Relaxed structures from a DFT study of Sc7P3 (P63mc)

They can include metastable forms and reference structures, such as a clean host or a free molecule. Learned potentials proposed many of the starting structures, and made any amorphous part.

A crystal (Sc7P3), relaxed in rev-vdW-DF2:
{"group": "P6_3mc", "cell": {"a": 8.947, "c": 5.592}, "sites": [["P", "6c", 0.1915, 0.3829, 0.3177], ["Sc", "2b", "1/3", "2/3", 0.5858], ["Sc", "6c", 0.0675, 0.5338, 0.0257], ["Sc", "6c", 0.1236, 0.2471, 0.7684]]}
